Relaxed structures: Pnma CsPbBr3(010) on Fd-3m Si(100)

2 cells of CsPbBr3(010) on 9 of Si(100), with [10-1] along [011]; the film is strained by +2.6% and −3.4% in the plane and +0.1% along its normal. The learned potential PET-MAD placed the film on the substrate, for up to three pairs of terminations. DFT then relaxed up to 6 Å on each side of the interface, with the rest of the substrate held and the rest of the film rigid, and the same atoms of each slab alone.

The interface (48 Br, 16 Cs, 18 H, 16 Pb and 153 Si atoms), relaxed in r2SCAN+rVV10:
251
Lattice="11.5209 0 0 0 11.5209 0 0 0 60.48" pbc="T T F"
H 1.923 1.66 6.935
H 5.763 1.66 6.935
H 9.603 1.66 6.935
H 1.923 5.5 6.935
H 5.763 5.5 6.935
H 9.603 5.5 6.935
H 1.923 9.34 6.935
H 5.763 9.34 6.935
H 9.603 9.34 6.935
H 1.915 3.691 8.085
H 5.755 3.691 8.085
H 9.595 3.691 8.085
H 1.915 7.531 8.085
H 5.755 7.531 8.085
H 9.595 7.531 8.085
H 1.915 11.371 8.085
H 5.755 11.371 8.085
H 9.595 11.371 8.085
Si 1.92 2.223 8.309
Si 5.76 2.223 8.309
Si 9.6 2.223 8.309
Si 1.92 6.063 8.309
Si 5.76 6.063 8.309
Si 9.6 6.063 8.309
Si 1.92 9.904 8.309
Si 5.76 9.904 8.309
Si 9.6 9.904 8.309
Si 3.839 1.896 9.6
Si 7.679 1.896 9.6
Si 11.52 1.896 9.6
Si 3.839 5.736 9.6
Si 7.679 5.736 9.6
Si 11.52 5.736 9.6
Si 3.839 9.576 9.6
Si 7.679 9.576 9.6
Si 11.52 9.576 9.6
Si 0 3.818 10.956
Si 3.841 3.818 10.956
Si 7.681 3.818 10.956
Si 0 7.658 10.956
Si 3.841 7.658 10.956
Si 7.681 7.658 10.956
Si 0 11.498 10.956
Si 3.841 11.498 10.956
Si 7.681 11.498 10.956
Si 1.92 0.002 12.312
Si 5.76 0.002 12.312
Si 9.6 0.002 12.312
Si 1.92 3.842 12.312
Si 5.76 3.842 12.312
Si 9.6 3.842 12.312
Si 1.92 7.683 12.312
Si 5.76 7.683 12.312
Si 9.6 7.683 12.312
Si 1.92 1.92 13.667
Si 5.76 1.92 13.667
Si 9.601 1.92 13.667
Si 1.92 5.76 13.667
Si 5.76 5.76 13.667
Si 9.601 5.76 13.667
Si 1.92 9.601 13.667
Si 5.76 9.601 13.667
Si 9.601 9.601 13.667
Si 0 1.92 15.025
Si 3.84 1.92 15.025
Si 7.681 1.92 15.025
Si 0 5.76 15.025
Si 3.84 5.76 15.025
Si 7.681 5.76 15.025
Si 0 9.601 15.025
Si 3.84 9.601 15.025
Si 7.681 9.601 15.025
Si 0 0 16.382
Si 3.84 0 16.382
Si 7.681 0 16.382
Si 0 3.84 16.382
Si 3.84 3.84 16.382
Si 7.681 3.84 16.382
Si 0 7.681 16.382
Si 3.84 7.681 16.382
Si 7.681 7.681 16.382
Si 1.92 0 17.74
Si 5.76 0 17.74
Si 9.601 0 17.74
Si 1.92 3.84 17.74
Si 5.76 3.84 17.74
Si 9.601 3.84 17.74
Si 1.92 7.681 17.74
Si 5.76 7.681 17.74
Si 9.601 7.681 17.74
Si 1.92 1.92 19.098
Si 5.76 1.92 19.098
Si 9.601 1.92 19.098
Si 1.92 5.76 19.098
Si 5.76 5.76 19.098
Si 9.601 5.76 19.098
Si 1.92 9.601 19.098
Si 5.76 9.601 19.098
Si 9.601 9.601 19.098
Si 0 1.92 20.456
Si 3.84 1.92 20.456
Si 7.681 1.92 20.456
Si 0 5.76 20.456
Si 3.84 5.76 20.456
Si 7.681 5.76 20.456
Si 0 9.601 20.456
Si 3.84 9.601 20.456
Si 7.681 9.601 20.456
Si 0 0 21.813
Si 3.84 0 21.813
Si 7.681 0 21.813
Si 0 3.84 21.813
Si 3.84 3.84 21.813
Si 7.681 3.84 21.813
Si 0 7.681 21.813
Si 3.84 7.681 21.813
Si 7.681 7.681 21.813
Si 1.92 0 23.171
Si 5.76 0 23.171
Si 9.601 0 23.171
Si 1.92 3.84 23.171
Si 5.76 3.84 23.171
Si 9.601 3.84 23.171
Si 1.92 7.681 23.171
Si 5.76 7.681 23.171
Si 9.601 7.681 23.171
Si 1.92 1.92 24.529
Si 5.76 1.92 24.529
Si 9.601 1.92 24.529
Si 1.92 5.76 24.529
Si 5.76 5.76 24.529
Si 9.601 5.76 24.529
Si 1.92 9.601 24.529
Si 5.76 9.601 24.529
Si 9.601 9.601 24.529
Si 11.517 5.748 25.846
Si 3.842 1.91 25.902
Si 7.691 1.891 25.885
Si 11.512 1.987 25.898
Si 7.693 5.732 25.934
Si 3.833 5.766 25.898
Si 3.841 9.601 25.909
Si 11.507 9.553 25.873
Si 7.697 9.65 25.882
Si 11.497 11.511 27.139
Si 11.452 7.614 27.249
Si 7.693 7.738 27.199
Si 7.731 0.018 27.314
Si 3.832 3.839 27.252
Si 7.716 3.751 27.286
Si 11.457 3.929 27.29
Si 3.855 7.685 27.282
Si 3.863 11.512 27.293
Si 1.861 0.054 28.554
Si 1.89 3.845 28.589
Si 5.761 3.824 28.597
Si 1.892 7.623 28.596
Si 5.822 7.708 28.596
Si 9.705 0.084 28.652
Si 9.532 7.598 28.653
Si 5.797 11.501 28.66
Si 9.583 3.841 28.757
Si 1.174 9.598 29.566
Si 10.271 9.58 29.714
Si 1.279 1.947 29.848
Si 6.369 5.753 29.812
Si 5.396 1.918 29.934
Si 2.245 5.735 29.945
Si 10.397 1.939 29.968
Si 8.773 5.748 29.96
Si 6.118 9.584 29.996
Br 4.1 9.538 31.296
Br 6.964 2.179 31.623
Br 0.651 5.573 31.602
Pb 3.229 1.32 31.738
Pb 4.441 6.264 31.77
Br 9.758 9.572 31.976
Pb 9.739 1.201 32.744
Pb 9.36 6.439 32.782
Br 3.771 3.779 33.033
Br 0.804 0.682 33.623
Br 6.756 6.557 33.741
Br 9.712 3.838 33.884
Br 4.005 0.98 35.648
Br 8.848 0.673 35.694
Br 3.477 6.53 35.661
Br 10.023 7.422 35.68
Cs 6.487 3.539 35.798
Cs 1.469 9.444 35.845
Cs 1.29 3.615 35.851
Cs 6.82 9.343 35.896
Br 0.808 0.378 38.204
Br 10.122 3.923 38.207
Br 6.568 6.139 38.204
Br 4.361 9.684 38.207
Pb 3.693 1.044 38.618
Pb 9.449 1.041 38.62
Pb 3.688 6.802 38.62
Pb 9.453 6.804 38.618
Br 6.576 1.729 39.025
Br 3.019 3.92 39.026
Br 0.816 7.49 39.025
Br 8.779 9.681 39.026
Br 3.271 0.642 41.562
Br 9.867 1.44 41.564
Cs 6.09 4.194 41.563
Cs 0.534 4.399 41.56
Br 9.031 6.403 41.562
Br 4.107 7.2 41.564
Cs 0.329 9.955 41.563
Cs 6.295 10.159 41.56
Br 6.58 1.721 44.096
Br 3.021 3.917 44.1
Br 0.819 7.481 44.096
Br 8.781 9.677 44.1
Pb 3.695 1.039 44.509
Pb 9.453 1.038 44.507
Pb 3.692 6.798 44.507
Pb 9.455 6.8 44.509
Br 0.809 0.374 44.917
Br 10.126 3.919 44.915
Br 6.57 6.135 44.917
Br 4.366 9.679 44.915
Cs 1.087 3.452 47.45
Cs 7.055 3.657 47.449
Cs 6.848 9.212 47.45
Cs 1.295 9.418 47.449
Br 9.039 0.645 47.45
Br 4.117 1.446 47.45
Br 3.278 6.406 47.45
Br 9.878 7.206 47.45
Br 0.811 0.395 50.015
Br 10.106 3.929 50.008
Br 6.571 6.155 50.015
Br 4.345 9.689 50.008
Pb 3.678 1.052 50.481
Pb 9.446 1.066 50.484
Pb 3.685 6.826 50.484
Pb 9.438 6.812 50.481
Br 6.568 1.672 50.819
Br 3.066 3.932 50.801
Br 0.807 7.432 50.819
Br 8.827 9.692 50.801
Cs 0.448 4.21 53.125
Cs 6.288 4.296 53.136
Cs 6.208 9.971 53.125
Cs 0.528 10.056 53.136
Br 3.415 0.793 53.407
Br 9.697 1.317 53.413
Br 9.175 6.553 53.407
Br 3.936 7.078 53.413

The strained slab of Pnma CsPbBr3(010) alone (48 Br, 16 Cs and 16 Pb atoms), relaxed in r2SCAN+rVV10:
80
Lattice="11.5209 0 0 0 11.5209 0 0 0 34.56" pbc="T T F"
Br 6.648 1.691 6.838
Br 3.039 3.836 6.845
Br 0.888 7.451 6.838
Br 8.8 9.596 6.845
Pb 9.485 0.931 7.095
Pb 3.8 1.007 7.093
Pb 3.724 6.691 7.095
Pb 9.56 6.767 7.093
Br 0.88 0.547 7.664
Br 9.936 3.845 7.676
Br 6.64 6.307 7.664
Br 4.176 9.605 7.676
Br 9.114 0.587 9.924
Br 4.143 1.371 9.922
Br 3.353 6.348 9.924
Br 9.903 7.132 9.922
Cs 1.091 3.467 9.961
Cs 7.023 3.639 9.96
Cs 6.851 9.227 9.961
Cs 1.263 9.4 9.96
Br 0.814 0.368 12.513
Br 10.128 3.913 12.517
Br 6.574 6.128 12.513
Br 4.368 9.673 12.517
Pb 3.699 1.033 12.927
Pb 9.455 1.031 12.929
Pb 3.694 6.791 12.929
Pb 9.459 6.793 12.927
Br 6.582 1.719 13.334
Br 3.025 3.91 13.335
Br 0.822 7.479 13.334
Br 8.785 9.67 13.335
Br 3.277 0.632 15.871
Br 9.874 1.429 15.873
Cs 6.096 4.184 15.872
Cs 0.541 4.388 15.869
Br 9.038 6.392 15.871
Br 4.113 7.19 15.873
Cs 0.335 9.944 15.872
Cs 6.301 10.148 15.869
Br 6.586 1.71 18.405
Br 3.027 3.906 18.409
Br 0.826 7.471 18.405
Br 8.787 9.666 18.409
Pb 3.701 1.028 18.818
Pb 9.459 1.027 18.816
Pb 3.699 6.788 18.816
Pb 9.461 6.789 18.818
Br 0.816 0.363 19.226
Br 10.132 3.908 19.224
Br 6.576 6.124 19.226
Br 4.372 9.669 19.224
Br 9.045 0.634 21.759
Br 4.124 1.435 21.759
Cs 1.094 3.441 21.759
Cs 7.062 3.646 21.758
Br 3.285 6.395 21.759
Br 9.884 7.196 21.759
Cs 6.854 9.202 21.759
Cs 1.301 9.407 21.758
Br 0.817 0.384 24.324
Br 10.112 3.918 24.317
Br 6.578 6.144 24.324
Br 4.351 9.678 24.317
Pb 3.684 1.041 24.79
Pb 9.452 1.055 24.793
Pb 3.692 6.816 24.793
Pb 9.445 6.801 24.79
Br 6.574 1.661 25.128
Br 3.073 3.921 25.11
Br 0.814 7.422 25.128
Br 8.833 9.681 25.11
Cs 0.454 4.2 27.434
Cs 6.295 4.285 27.445
Cs 0.534 10.046 27.445
Cs 6.215 9.96 27.434
Br 3.421 0.782 27.716
Br 9.703 1.306 27.722
Br 9.182 6.542 27.716
Br 3.942 7.067 27.722

The interface (48 Br, 16 Cs, 18 H, 16 Pb and 153 Si atoms), relaxed in r2SCAN+rVV10:
251
Lattice="11.5209 0 0 0 11.5209 0 0 0 60.48" pbc="T T F"
H 1.923 1.66 7.241
H 5.763 1.66 7.241
H 9.603 1.66 7.241
H 1.923 5.5 7.241
H 5.763 5.5 7.241
H 9.603 5.5 7.241
H 1.923 9.34 7.241
H 5.763 9.34 7.241
H 9.603 9.34 7.241
H 1.915 3.691 8.391
H 5.755 3.691 8.391
H 9.595 3.691 8.391
H 1.915 7.531 8.391
H 5.755 7.531 8.391
H 9.595 7.531 8.391
H 1.915 11.371 8.391
H 5.755 11.371 8.391
H 9.595 11.371 8.391
Si 1.92 2.223 8.615
Si 5.76 2.223 8.615
Si 9.6 2.223 8.615
Si 1.92 6.063 8.615
Si 5.76 6.063 8.615
Si 9.6 6.063 8.615
Si 1.92 9.904 8.615
Si 5.76 9.904 8.615
Si 9.6 9.904 8.615
Si 3.839 1.896 9.906
Si 7.679 1.896 9.906
Si 11.52 1.896 9.906
Si 3.839 5.736 9.906
Si 7.679 5.736 9.906
Si 11.52 5.736 9.906
Si 3.839 9.576 9.906
Si 7.679 9.576 9.906
Si 11.52 9.576 9.906
Si 0 3.818 11.262
Si 3.841 3.818 11.262
Si 7.681 3.818 11.262
Si 0 7.658 11.262
Si 3.841 7.658 11.262
Si 7.681 7.658 11.262
Si 0 11.498 11.262
Si 3.841 11.498 11.262
Si 7.681 11.498 11.262
Si 1.92 0.002 12.618
Si 5.76 0.002 12.618
Si 9.6 0.002 12.618
Si 1.92 3.842 12.618
Si 5.76 3.842 12.618
Si 9.6 3.842 12.618
Si 1.92 7.683 12.618
Si 5.76 7.683 12.618
Si 9.6 7.683 12.618
Si 1.92 1.92 13.973
Si 5.76 1.92 13.973
Si 9.601 1.92 13.973
Si 1.92 5.76 13.973
Si 5.76 5.76 13.973
Si 9.601 5.76 13.973
Si 1.92 9.601 13.973
Si 5.76 9.601 13.973
Si 9.601 9.601 13.973
Si 0 1.92 15.33
Si 3.84 1.92 15.33
Si 7.681 1.92 15.33
Si 0 5.76 15.33
Si 3.84 5.76 15.33
Si 7.681 5.76 15.33
Si 0 9.601 15.33
Si 3.84 9.601 15.33
Si 7.681 9.601 15.33
Si 0 0 16.688
Si 3.84 0 16.688
Si 7.681 0 16.688
Si 0 3.84 16.688
Si 3.84 3.84 16.688
Si 7.681 3.84 16.688
Si 0 7.681 16.688
Si 3.84 7.681 16.688
Si 7.681 7.681 16.688
Si 1.92 0 18.046
Si 5.76 0 18.046
Si 9.601 0 18.046
Si 1.92 3.84 18.046
Si 5.76 3.84 18.046
Si 9.601 3.84 18.046
Si 1.92 7.681 18.046
Si 5.76 7.681 18.046
Si 9.601 7.681 18.046
Si 1.92 1.92 19.404
Si 5.76 1.92 19.404
Si 9.601 1.92 19.404
Si 1.92 5.76 19.404
Si 5.76 5.76 19.404
Si 9.601 5.76 19.404
Si 1.92 9.601 19.404
Si 5.76 9.601 19.404
Si 9.601 9.601 19.404
Si 0 1.92 20.761
Si 3.84 1.92 20.761
Si 7.681 1.92 20.761
Si 0 5.76 20.761
Si 3.84 5.76 20.761
Si 7.681 5.76 20.761
Si 0 9.601 20.761
Si 3.84 9.601 20.761
Si 7.681 9.601 20.761
Si 0 0 22.119
Si 3.84 0 22.119
Si 7.681 0 22.119
Si 0 3.84 22.119
Si 3.84 3.84 22.119
Si 7.681 3.84 22.119
Si 0 7.681 22.119
Si 3.84 7.681 22.119
Si 7.681 7.681 22.119
Si 1.92 0 23.477
Si 5.76 0 23.477
Si 9.601 0 23.477
Si 1.92 3.84 23.477
Si 5.76 3.84 23.477
Si 9.601 3.84 23.477
Si 1.92 7.681 23.477
Si 5.76 7.681 23.477
Si 9.601 7.681 23.477
Si 1.92 1.92 24.835
Si 5.76 1.92 24.835
Si 9.601 1.92 24.835
Si 1.92 5.76 24.835
Si 5.76 5.76 24.835
Si 9.601 5.76 24.835
Si 1.92 9.601 24.835
Si 5.76 9.601 24.835
Si 9.601 9.601 24.835
Si 11.514 1.92 26.128
Si 3.844 1.915 26.216
Si 7.689 1.923 26.223
Si 11.513 5.738 26.178
Si 3.837 5.834 26.17
Si 3.837 9.521 26.171
Si 11.515 9.623 26.177
Si 7.684 5.781 26.251
Si 7.684 9.59 26.253
Si 0.042 0.067 27.511
Si 0.039 3.771 27.515
Si 3.856 3.927 27.483
Si 0.016 7.681 27.482
Si 3.864 11.425 27.487
Si 7.676 0.011 27.614
Si 7.669 3.841 27.613
Si 3.813 7.675 27.652
Si 7.676 7.683 27.698
Si 9.645 0.069 28.948
Si 5.692 3.905 28.947
Si 1.944 3.952 28.871
Si 1.821 7.684 28.941
Si 1.943 11.395 28.869
Si 5.708 11.45 28.945
Si 9.636 3.782 28.951
Si 9.698 7.695 28.998
Si 5.706 7.692 29.087
Si 2.85 1.907 29.541
Si 10.587 5.713 29.955
Si 10.581 9.673 29.982
Si 5.053 1.907 30.062
Si 10.508 1.925 30.068
Si 1.426 5.749 30.302
Si 6.361 5.727 30.295
Si 1.421 9.612 30.302
Si 6.375 9.649 30.311
Br 4.623 9.983 32.199
Br 4.621 5.332 32.287
Cs 7.531 2.764 32.442
Br 9.958 5.533 32.382
Br 9.897 9.962 32.368
Cs 1.593 2.622 32.736
Cs 7.285 7.79 33.149
Cs 1.658 7.764 33.221
Br 9.995 2.018 34.937
Br 1.795 11.235 35.016
Pb 4.679 10.641 35.198
Pb 4.666 4.902 35.313
Pb 10.44 10.67 35.333
Pb 10.403 4.894 35.418
Br 7.532 5.13 35.437
Br 5.165 2.006 35.511
Br 4.354 7.775 35.516
Br 1.769 4.52 35.847
Br 7.557 10.278 35.884
Br 10.76 7.779 35.965
Cs 7.74 1.599 38.269
Cs 2.184 1.804 38.266
Br 9.949 4.541 38.268
Br 4.986 5.377 38.27
Cs 1.98 7.359 38.269
Cs 7.945 7.565 38.266
Br 4.188 10.301 38.268
Br 10.746 11.137 38.27
Br 5.267 2.089 40.802
Br 1.702 4.29 40.806
Br 11.027 7.85 40.802
Br 7.463 10.051 40.806
Pb 4.584 4.962 41.213
Pb 10.345 4.964 41.215
Pb 4.585 10.725 41.215
Pb 10.344 10.723 41.213
Br 9.681 2.079 41.623
Br 7.465 5.635 41.621
Br 3.92 7.84 41.623
Br 1.704 11.396 41.621
Cs 1.238 2.357 44.156
Cs 7.203 2.565 44.155
Br 4.191 4.548 44.156
Br 10.752 5.387 44.156
Cs 6.998 8.118 44.156
Cs 1.443 8.325 44.155
Br 9.952 10.309 44.156
Br 4.992 11.148 44.156
Br 9.685 2.077 46.685
Br 7.469 5.631 46.688
Br 3.924 7.838 46.685
Br 1.709 11.392 46.688
Pb 4.588 4.958 47.101
Pb 10.35 4.962 47.099
Pb 4.59 10.723 47.099
Pb 10.348 10.718 47.101
Br 5.275 2.086 47.505
Br 1.706 4.289 47.507
Br 11.036 7.846 47.505
Br 7.466 10.049 47.507
Cs 7.751 1.637 50.071
Cs 2.161 1.804 50.066
Br 10.017 4.516 50.102
Br 5.035 5.3 50.106
Cs 1.99 7.397 50.071
Cs 7.921 7.564 50.066
Br 4.256 10.276 50.102
Br 10.795 11.06 50.106
Br 5.075 2.01 52.36
Br 1.776 4.473 52.359
Br 10.835 7.771 52.36
Br 7.536 10.233 52.359
Pb 10.384 4.846 52.932
Pb 4.699 4.923 52.934
Pb 4.624 10.606 52.932
Pb 10.459 10.684 52.934
Br 9.702 2 53.183
Br 7.547 5.603 53.178
Br 3.942 7.76 53.183
Br 1.786 11.364 53.178

The strained slab of Pnma CsPbBr3(010) alone (48 Br, 16 Cs and 16 Pb atoms), relaxed in r2SCAN+rVV10:
80
Lattice="11.5209 0 0 0 11.5209 0 0 0 34.56" pbc="T T F"
Br 4.277 4.721 6.862
Br 10.573 5.101 6.85
Br 10.123 10.374 6.867
Br 4.857 11.046 6.869
Cs 1.482 2.357 7.179
Cs 7.122 2.411 7.171
Cs 1.337 7.946 7.194
Cs 7.177 8.213 7.177
Br 9.725 2.026 9.497
Br 7.453 5.556 9.47
Br 3.993 7.846 9.488
Br 1.704 11.285 9.523
Pb 10.32 4.91 9.798
Pb 4.565 4.969 9.802
Pb 4.586 10.736 9.802
Pb 10.341 10.676 9.801
Br 5.204 2.088 10.246
Br 1.695 4.322 10.226
Br 10.947 7.787 10.255
Br 7.465 10.081 10.254
Cs 7.737 1.577 12.812
Cs 2.181 1.783 12.809
Br 9.946 4.519 12.81
Br 4.983 5.355 12.813
Cs 1.977 7.338 12.812
Cs 7.941 7.543 12.809
Br 4.185 10.28 12.81
Br 10.743 11.116 12.813
Br 5.264 2.067 15.345
Br 1.699 4.269 15.349
Br 11.024 7.828 15.345
Br 7.46 10.029 15.349
Pb 4.581 4.941 15.756
Pb 10.342 4.943 15.758
Pb 4.582 10.703 15.758
Pb 10.341 10.701 15.756
Br 9.677 2.058 16.166
Br 7.462 5.614 16.164
Br 3.917 7.818 16.166
Br 1.701 11.374 16.164
Cs 1.234 2.336 18.699
Cs 7.2 2.543 18.698
Br 4.188 4.527 18.699
Br 10.749 5.366 18.699
Cs 6.995 8.096 18.699
Cs 1.44 8.304 18.698
Br 9.948 10.287 18.699
Br 4.989 11.126 18.699
Br 9.682 2.056 21.228
Br 7.466 5.609 21.231
Br 3.921 7.816 21.228
Br 1.706 11.37 21.231
Pb 4.584 4.936 21.644
Pb 10.347 4.941 21.641
Pb 4.587 10.701 21.641
Pb 10.345 10.697 21.644
Br 5.272 2.064 22.048
Br 11.033 7.825 22.048
Br 1.703 4.267 22.05
Br 7.463 10.027 22.05
Cs 7.747 1.615 24.614
Cs 2.158 1.782 24.608
Br 10.014 4.494 24.645
Br 5.032 5.278 24.649
Cs 1.987 7.376 24.614
Cs 7.918 7.543 24.608
Br 4.253 10.255 24.645
Br 10.792 11.039 24.649
Br 5.072 1.989 26.903
Br 1.772 4.451 26.902
Br 10.832 7.749 26.903
Br 7.533 10.212 26.902
Pb 10.381 4.824 27.475
Pb 4.696 4.902 27.477
Pb 4.621 10.585 27.475
Pb 10.456 10.662 27.477
Br 9.699 1.978 27.726
Br 7.544 5.582 27.721
Br 3.939 7.739 27.726
Br 1.783 11.342 27.721
